Relaxed structures from a DFT study of Mo(NtBu)2(NMe2)2 adsorbed on bare Cu2O(111)

They can include metastable forms and reference structures, such as a clean host or a free molecule. Learned potentials proposed many of the starting structures, and made any amorphous part.

A slab (C12Cu64H30MoN4O32), relaxed in r2SCAN+rVV10 with the first 48 atoms held:
143
Lattice="11.9648 0 0 -5.9824 10.3618 0 0 0 33" pbc="T T F"
O 3.5 1.739 5
O 9.482 1.739 5
O 0.509 6.92 5
O 6.491 6.92 5
Cu -1.04 2.603 5.627
Cu 4.942 2.603 5.627
Cu -4.031 7.784 5.627
Cu 1.951 7.784 5.627
Cu 3.378 0.077 5.687
Cu 9.361 0.077 5.687
Cu 2.124 2.662 5.716
Cu 8.107 2.662 5.716
Cu 0.387 5.258 5.687
Cu 6.369 5.258 5.687
Cu -0.867 7.843 5.716
Cu 5.116 7.843 5.716
O 0.505 3.472 6.111
O 6.487 3.472 6.111
O -2.486 8.653 6.111
O 3.496 8.653 6.111
Cu -2.011 4.684 6.224
Cu 3.971 4.684 6.224
Cu -5.002 9.865 6.224
Cu 0.98 9.865 6.224
O -0.15 0.395 7.472
O 5.833 0.395 7.472
O -3.141 5.576 7.472
O 2.841 5.576 7.472
Cu 0.05 3.676 7.914
Cu 6.032 3.676 7.914
Cu -2.941 8.857 7.914
Cu 3.041 8.857 7.914
Cu 1.334 1.229 8.211
Cu 4.325 1.218 8.158
Cu 7.316 1.229 8.211
Cu 10.307 1.218 8.158
Cu -1.658 6.41 8.211
Cu 1.334 6.399 8.158
Cu 4.325 6.41 8.211
Cu 7.316 6.399 8.158
Cu 2.772 3.872 8.253
Cu 8.754 3.872 8.253
Cu -0.219 9.053 8.253
Cu 5.763 9.053 8.253
O 2.842 2.11 8.836
O 8.824 2.11 8.836
O -0.149 7.291 8.836
O 5.833 7.291 8.836
O 5.682 3.974 9.72
O -3.276 9.016 9.745
O 2.696 8.983 9.743
O -0.126 3.707 9.762
Cu 7.292 4.699 10.305
Cu -3.164 7.263 10.343
Cu -1.752 9.948 10.288
Cu 5.709 2.258 10.431
Cu 1.246 9.953 10.382
Cu -0.21 2 10.491
Cu -1.603 4.577 10.455
Cu 1.3 4.633 10.52
Cu 4.196 4.784 10.496
Cu 2.669 7.293 10.538
Cu -4.771 9.83 10.492
Cu 4.166 9.857 10.494
Cu 2.905 1.984 10.642
Cu 8.707 2.178 10.659
Cu -0.296 7.132 10.653
Cu 5.584 7.403 10.656
O -3.107 5.507 10.947
O 5.725 0.497 10.979
O 11.674 0.292 11.22
O 2.707 5.582 11.286
O 2.966 1.861 12.454
O 8.603 2.313 12.485
Cu 1.314 2.772 12.518
Cu 7.864 5.917 12.494
O -0.47 6.961 12.48
O 5.333 7.579 12.487
Cu -0.707 9.926 12.569
Cu 4.335 3.09 12.706
Cu -0.243 5.137 12.741
Cu 2.814 0.062 12.843
Cu 8.386 0.489 12.763
Cu -1.635 2.942 12.751
Cu 7.122 3.373 12.792
Cu 3.731 8.411 12.838
Cu 5.505 5.804 12.925
Cu -1.996 7.887 12.934
Cu 0.917 8.128 12.858
Cu 7.022 8.177 12.917
Cu -0.242 0.67 13.042
Cu 2.385 5.106 13.069
O 5.625 4.111 13.487
O 2.23 9.19 13.472
O -0.068 3.494 13.618
O -3.4 8.793 13.61
H 4.726 0.858 14.467
N -0.254 1.06 14.926
N 1.995 4.808 14.941
H 9.978 2.307 14.979
H 0.083 5.757 14.966
H 9.639 0.565 15.053
H 1.46 6.87 15.106
H 5.193 2.422 15.164
Mo 1.051 2.814 15.328
H -4.854 9.86 15.284
C 4.917 1.395 15.409
C 10.332 1.353 15.376
H 4.005 4.285 15.363
C 1.081 5.88 15.394
H 5.405 9.393 15.44
H 3.648 6.014 15.501
C -5.829 10.19 15.632
N 2.536 1.936 15.651
C 3.256 5.005 15.685
H -2.791 9.65 15.701
H 5.764 0.912 15.901
C 3.678 1.328 16.309
H 10.306 1.412 16.47
H 0.984 5.852 16.485
C -2.607 10.216 16.615
H -5.787 10.355 16.715
H 3.086 4.903 16.764
N 0.333 3.244 16.854
H -1.739 9.785 17.119
H -3.47 10.125 17.275
H 4.209 3.103 17.454
C 3.967 2.056 17.627
H 9.821 3.421 17.837
H -1.391 5.02 17.834
H 4.814 1.584 18.128
C -0.011 3.4 18.245
H 3.1 1.998 18.286
C -1.399 4.048 18.328
H -0.782 1.379 18.471
H 1.025 5.295 18.51
H 0.944 1.537 18.823
H 2.025 3.873 18.842
C -0.027 2.024 18.921
C 1.024 4.293 18.939
H -1.692 4.188 19.371
H -0.259 2.135 19.983
H 0.781 4.377 20

A slab (C12Cu64H30MoN4O32), relaxed in r2SCAN+rVV10 with the first 48 atoms held:
143
Lattice="11.9648 0 0 -5.9824 10.3618 0 0 0 33" pbc="T T F"
O 3.5 1.739 5
O 9.482 1.739 5
O 0.509 6.92 5
O 6.491 6.92 5
Cu -1.04 2.603 5.627
Cu 4.942 2.603 5.627
Cu -4.031 7.784 5.627
Cu 1.951 7.784 5.627
Cu 3.378 0.077 5.687
Cu 9.361 0.077 5.687
Cu 2.124 2.662 5.716
Cu 8.107 2.662 5.716
Cu 0.387 5.258 5.687
Cu 6.369 5.258 5.687
Cu -0.867 7.843 5.716
Cu 5.116 7.843 5.716
O 0.505 3.472 6.111
O 6.487 3.472 6.111
O -2.486 8.653 6.111
O 3.496 8.653 6.111
Cu -2.011 4.684 6.224
Cu 3.971 4.684 6.224
Cu -5.002 9.865 6.224
Cu 0.98 9.865 6.224
O -0.15 0.395 7.472
O 5.833 0.395 7.472
O -3.141 5.576 7.472
O 2.841 5.576 7.472
Cu 0.05 3.676 7.914
Cu 6.032 3.676 7.914
Cu -2.941 8.857 7.914
Cu 3.041 8.857 7.914
Cu 1.334 1.229 8.211
Cu 4.325 1.218 8.158
Cu 7.316 1.229 8.211
Cu 10.307 1.218 8.158
Cu -1.658 6.41 8.211
Cu 1.334 6.399 8.158
Cu 4.325 6.41 8.211
Cu 7.316 6.399 8.158
Cu 2.772 3.872 8.253
Cu 8.754 3.872 8.253
Cu -0.219 9.053 8.253
Cu 5.763 9.053 8.253
O 2.842 2.11 8.836
O 8.824 2.11 8.836
O -0.149 7.291 8.836
O 5.833 7.291 8.836
O 5.677 3.976 9.719
O -3.278 9.015 9.745
O 2.695 8.978 9.744
O -0.128 3.707 9.763
Cu 7.287 4.7 10.306
Cu -3.168 7.262 10.344
Cu -1.754 9.948 10.284
Cu 5.706 2.26 10.431
Cu 1.246 9.951 10.381
Cu -0.21 1.998 10.489
Cu -1.607 4.576 10.454
Cu 1.299 4.631 10.524
Cu 4.191 4.784 10.5
Cu 2.667 7.288 10.543
Cu -4.773 9.829 10.492
Cu 4.165 9.853 10.492
Cu 2.902 1.983 10.641
Cu 8.696 2.176 10.659
Cu -0.299 7.13 10.653
Cu 5.589 7.403 10.657
O -3.112 5.506 10.947
O 5.724 0.497 10.975
O 11.671 0.291 11.219
O 2.704 5.579 11.295
O 2.963 1.857 12.454
O 8.583 2.308 12.484
Cu 1.312 2.764 12.527
Cu 7.867 5.914 12.499
O -0.475 6.957 12.48
O 5.342 7.582 12.487
Cu -0.708 9.919 12.561
Cu 4.328 3.087 12.712
Cu -0.256 5.131 12.735
Cu 8.376 0.482 12.762
Cu -1.654 2.937 12.751
Cu 7.106 3.374 12.795
Cu 3.737 8.409 12.837
Cu 2.817 0.06 12.854
Cu 5.506 5.807 12.928
Cu -1.998 7.885 12.941
Cu 0.916 8.121 12.856
Cu 7.029 8.177 12.923
Cu -0.259 0.666 13.042
Cu 2.365 5.106 13.076
O 5.612 4.115 13.494
O 2.232 9.182 13.47
O -0.083 3.484 13.61
O -3.396 8.794 13.625
H 4.72 0.856 14.486
N -0.277 1.054 14.926
N 1.964 4.807 14.946
H 9.956 2.301 14.98
H 0.047 5.745 14.968
H 9.617 0.559 15.052
H 1.418 6.865 15.113
H 5.17 2.427 15.178
Mo 1.027 2.809 15.33
H -4.876 9.855 15.282
C 10.31 1.346 15.376
C 4.898 1.4 15.426
H 3.976 4.293 15.372
C 1.043 5.873 15.399
H 5.383 9.386 15.436
H 3.61 6.021 15.511
N 2.515 1.934 15.646
C -5.851 10.184 15.63
C 3.223 5.009 15.694
H -2.808 9.651 15.711
H 5.744 0.925 15.93
C 3.653 1.331 16.317
H 10.284 1.404 16.47
H 0.944 5.842 16.49
C -2.631 10.22 16.625
H -5.811 10.347 16.714
H 3.051 4.906 16.772
N 0.314 3.227 16.861
H -1.767 9.791 17.137
H -3.5 10.129 17.279
H 4.172 3.11 17.462
C 3.93 2.063 17.635
H 9.801 3.361 17.858
H -1.435 4.972 17.864
H 4.775 1.594 18.144
H 3.059 2.005 18.288
C -0.029 3.368 18.256
C -1.425 3.995 18.35
H 11.186 1.338 18.478
H 0.979 5.277 18.527
H 0.951 1.509 18.805
C -0.022 1.986 18.922
H 2.002 3.868 18.85
C 0.995 4.273 18.952
H -1.715 4.121 19.396
H -0.239 2.087 19.988
H 0.753 4.347 20.014

A slab (C12Cu64H30MoN4O32), relaxed in r2SCAN+rVV10 with the first 48 atoms held:
143
Lattice="11.9648 0 0 -5.9824 10.3618 0 0 0 33" pbc="T T F"
O 3.5 1.739 5
O 9.482 1.739 5
O 0.509 6.92 5
O 6.491 6.92 5
Cu -1.04 2.603 5.627
Cu 4.942 2.603 5.627
Cu -4.031 7.784 5.627
Cu 1.951 7.784 5.627
Cu 3.378 0.077 5.687
Cu 9.361 0.077 5.687
Cu 2.124 2.662 5.716
Cu 8.107 2.662 5.716
Cu 0.387 5.258 5.687
Cu 6.369 5.258 5.687
Cu -0.867 7.843 5.716
Cu 5.116 7.843 5.716
O 0.505 3.472 6.111
O 6.487 3.472 6.111
O -2.486 8.653 6.111
O 3.496 8.653 6.111
Cu -2.011 4.684 6.224
Cu 3.971 4.684 6.224
Cu -5.002 9.865 6.224
Cu 0.98 9.865 6.224
O -0.15 0.395 7.472
O 5.833 0.395 7.472
O -3.141 5.576 7.472
O 2.841 5.576 7.472
Cu 0.05 3.676 7.914
Cu 6.032 3.676 7.914
Cu -2.941 8.857 7.914
Cu 3.041 8.857 7.914
Cu 1.334 1.229 8.211
Cu 4.325 1.218 8.158
Cu 7.316 1.229 8.211
Cu 10.307 1.218 8.158
Cu -1.658 6.41 8.211
Cu 1.334 6.399 8.158
Cu 4.325 6.41 8.211
Cu 7.316 6.399 8.158
Cu 2.772 3.872 8.253
Cu 8.754 3.872 8.253
Cu -0.219 9.053 8.253
Cu 5.763 9.053 8.253
O 2.842 2.11 8.836
O 8.824 2.11 8.836
O -0.149 7.291 8.836
O 5.833 7.291 8.836
O -0.286 3.794 9.746
O 5.686 3.842 9.748
O -3.3 9.169 9.716
O 2.863 8.886 9.761
Cu 7.223 4.751 10.281
Cu -1.697 9.899 10.314
Cu 5.791 2.093 10.353
Cu -1.739 4.762 10.375
Cu 2.792 7.159 10.448
Cu -3.261 7.448 10.416
Cu 1.37 9.771 10.411
Cu -0.31 2.11 10.547
Cu 1.184 4.668 10.488
Cu 4.196 4.658 10.508
Cu 4.3 9.835 10.471
Cu -4.788 9.966 10.501
Cu 5.936 7.126 10.648
Cu 8.684 2.003 10.657
Cu 2.628 2.241 10.653
Cu -0.353 7.32 10.651
O 5.856 0.337 10.947
O -3.249 5.678 10.942
O 2.689 5.475 11.236
O 11.675 0.403 11.294
Cu 4.91 0.722 12.536
O 8.52 1.86 12.489
O 2.408 2.436 12.478
O 6.052 6.958 12.48
O -0.495 7.437 12.479
Cu 8.682 0.04 12.631
Cu 8.348 4.754 12.553
Cu 4.428 7.81 12.613
Cu 1.22 8.111 12.603
Cu -4.597 8.23 12.738
Cu -0.634 5.614 12.803
Cu -1.944 8.536 12.765
Cu 2.524 0.658 12.906
Cu 9.944 2.957 12.907
Cu 0.809 3.248 12.869
Cu 5.905 5.189 12.944
Cu 7.002 2.749 13.005
Cu 4.086 3.003 12.967
Cu 2.554 5.93 13.039
Cu 5.263 10.291 13.05
O 2.897 8.652 13.193
O -3.384 9.34 13.505
O -0.691 3.969 13.562
O 5.596 3.594 13.744
H 5.58 0.306 14.548
N 2.537 6.438 14.91
N 4.83 9.934 14.913
H 9.66 1.343 15.11
H 0.464 6.873 15.05
H 3.198 4.447 15.248
H 4.491 5.649 15.212
H 6.269 8.389 15.171
H -5.03 10.021 15.221
H 0.877 5.175 15.341
Mo 3.155 8.539 15.318
H -0.885 9.133 15.299
H -0.568 1.561 15.395
C 10.546 0.884 15.548
C 3.463 5.473 15.538
C 1.2 6.209 15.507
C 6.076 9.409 15.514
C -0.574 10.158 15.511
H 7.295 1.787 15.592
N 1.735 9.518 15.577
H 4.594 0.315 16.022
C 0.714 10.198 16.339
H 10.386 0.767 16.627
C 7.124 1.292 16.552
H 3.422 5.544 16.628
H 1.227 6.399 16.588
H 5.999 9.402 16.605
N 3.772 8.115 16.907
H 8.038 1.345 17.145
H 6.332 1.835 17.072
H 0.206 8.464 17.539
H 5.352 6.059 17.728
C 0.493 9.507 17.685
H 6.301 7.548 17.751
C 5.497 7.006 18.248
H -0.3 10.013 18.24
C 4.2 7.828 18.252
H 1.407 9.539 18.277
H 2.934 6.071 18.524
H 5.235 9.728 18.53
C 3.101 7.044 18.987
H 2.161 7.594 18.981
C 4.43 9.156 18.991
H 3.525 9.765 18.977
H 5.807 6.793 19.273
H 3.404 6.879 20.023
H 4.702 8.958 20.03

The free adsorbate (C12H30MoN4), relaxed in r2SCAN+rVV10:
47
C12H30MoN4
Mo -0.291 0.203 -0.713
C 1.884 -2.796 0.446
C 2.323 -1.367 0.105
C 3.473 -1.399 -0.909
C 2.768 -0.637 1.376
N 1.213 -0.675 -0.491
H 1.55 -3.314 -0.455
H 1.055 -2.775 1.155
H 2.711 -3.357 0.886
H 3.782 -0.383 -1.161
H 4.333 -1.932 -0.498
H 3.156 -1.901 -1.824
H 1.955 -0.617 2.102
H 3.045 0.392 1.142
H 3.627 -1.138 1.827
C -0.455 1.779 2.783
C -1.444 0.79 2.156
C -1.329 -0.577 2.836
C -2.875 1.323 2.292
N -1.143 0.655 0.755
H 0.566 1.41 2.674
H -0.524 2.748 2.286
H -0.67 1.915 3.845
H -2.013 -1.289 2.371
H -0.313 -0.963 2.736
H -1.572 -0.501 3.899
H -2.97 2.288 1.792
H -3.139 1.449 3.345
H -3.583 0.628 1.838
C -0.608 3.097 -1.55
N 0.145 1.867 -1.671
C 1.266 2.004 -2.577
H -1.038 3.398 -2.516
H -1.421 2.98 -0.835
H 0.039 3.92 -1.21
H 0.929 2.259 -3.591
H 1.832 1.075 -2.629
H 1.943 2.806 -2.245
C -1.034 -1.952 -2.695
N -1.496 -0.968 -1.738
C -2.94 -0.947 -1.637
H -1.401 -2.955 -2.433
H 0.054 -1.979 -2.721
H -1.398 -1.725 -3.707
H -3.261 -0.228 -0.886
H -3.327 -1.939 -1.358
H -3.403 -0.675 -2.596

A slab (C12Cu64H30MoN4O32), relaxed in r2SCAN+rVV10 with the first 48 atoms held:
143
Lattice="11.9648 0 0 -5.9824 10.3618 0 0 0 33" pbc="T T F"
O 3.5 1.739 5
O 9.482 1.739 5
O 0.509 6.92 5
O 6.491 6.92 5
Cu -1.04 2.603 5.627
Cu 4.942 2.603 5.627
Cu -4.031 7.784 5.627
Cu 1.951 7.784 5.627
Cu 3.378 0.077 5.687
Cu 9.361 0.077 5.687
Cu 2.124 2.662 5.716
Cu 8.107 2.662 5.716
Cu 0.387 5.258 5.687
Cu 6.369 5.258 5.687
Cu -0.867 7.843 5.716
Cu 5.116 7.843 5.716
O 0.505 3.472 6.111
O 6.487 3.472 6.111
O -2.486 8.653 6.111
O 3.496 8.653 6.111
Cu -2.011 4.684 6.224
Cu 3.971 4.684 6.224
Cu -5.002 9.865 6.224
Cu 0.98 9.865 6.224
O -0.15 0.395 7.472
O 5.833 0.395 7.472
O -3.141 5.576 7.472
O 2.841 5.576 7.472
Cu 0.05 3.676 7.914
Cu 6.032 3.676 7.914
Cu -2.941 8.857 7.914
Cu 3.041 8.857 7.914
Cu 1.334 1.229 8.211
Cu 4.325 1.218 8.158
Cu 7.316 1.229 8.211
Cu 10.307 1.218 8.158
Cu -1.658 6.41 8.211
Cu 1.334 6.399 8.158
Cu 4.325 6.41 8.211
Cu 7.316 6.399 8.158
Cu 2.772 3.872 8.253
Cu 8.754 3.872 8.253
Cu -0.219 9.053 8.253
Cu 5.763 9.053 8.253
O 2.842 2.11 8.836
O 8.824 2.11 8.836
O -0.149 7.291 8.836
O 5.833 7.291 8.836
O 5.679 3.964 9.724
O -3.293 9.016 9.74
O 2.709 9.005 9.743
O -0.139 3.703 9.761
Cu 7.285 4.692 10.312
Cu -3.182 7.262 10.336
Cu -1.769 9.949 10.285
Cu 5.707 2.25 10.434
Cu -1.618 4.577 10.448
Cu 1.247 9.958 10.383
Cu -0.211 2.002 10.507
Cu 1.288 4.64 10.504
Cu 4.196 4.779 10.501
Cu 2.673 7.306 10.515
Cu -4.782 9.838 10.494
Cu 4.173 9.87 10.519
Cu 2.906 2.01 10.643
Cu -0.325 7.152 10.648
Cu 8.713 2.176 10.662
Cu 5.569 7.382 10.656
O -3.12 5.508 10.948
O 5.716 0.489 10.976
O 11.68 0.301 11.256
O 2.7 5.593 11.257
O 2.958 1.896 12.457
O 8.615 2.315 12.49
Cu 1.331 2.848 12.522
Cu 7.854 5.918 12.499
O -0.52 7.006 12.47
O 5.296 7.527 12.486
Cu -0.753 9.949 12.572
Cu -0.292 5.175 12.693
Cu 2.757 0.084 12.786
Cu 8.387 0.494 12.77
Cu -1.627 2.948 12.768
Cu 4.345 3.072 12.785
Cu 7.127 3.358 12.833
Cu 0.889 8.153 12.838
Cu 3.701 8.373 12.835
Cu 5.497 5.76 12.946
Cu -2.058 7.913 12.909
Cu 6.969 8.161 12.922
Cu -0.102 0.706 13.068
Cu 2.296 5.268 13.052
O 2.219 9.192 13.462
O -0.068 3.553 13.608
O 5.636 4.082 13.561
O -3.459 8.821 13.581
H 4.769 0.995 14.556
N -0.061 1.139 14.947
N 1.867 5.061 14.923
H -0.127 5.824 14.945
H 10.066 2.224 14.957
H 1.142 7.064 15.049
H 9.881 0.464 15.083
Mo 1.097 3.01 15.332
H 3.93 4.779 15.299
H -2.276 10.126 15.284
C 10.501 1.318 15.386
C 0.859 6.048 15.359
H -4.508 10.108 15.39
C 4.413 0.566 15.503
H 3.367 6.455 15.462
H 5.814 9.456 15.504
C 3.111 5.402 15.645
N 2.647 2.258 15.667
H 5.216 3.171 15.716
C -5.526 10.339 15.697
H 5.274 0.139 16.023
C 3.775 1.666 16.362
H 10.46 1.409 16.477
H 0.776 6.035 16.452
C 4.839 2.735 16.643
H 2.986 5.269 16.727
H 0.433 0.175 16.776
N 0.338 3.388 16.851
H 5.673 2.26 17.164
H 4.441 3.525 17.279
H 2.56 0.29 17.532
C 3.306 1.067 17.693
H -2.123 3.833 17.768
H -1.222 5.354 17.764
H 4.156 0.628 18.22
C -0.017 3.609 18.231
H 2.875 1.846 18.322
C -1.333 4.394 18.27
H 10.957 1.69 18.499
H 1.213 5.388 18.466
H 2.049 3.877 18.846
H 0.72 1.669 18.881
C -0.192 2.261 18.942
C 1.098 4.405 18.921
H -1.637 4.577 19.304
H -0.428 2.433 19.995
H 0.855 4.541 19.977
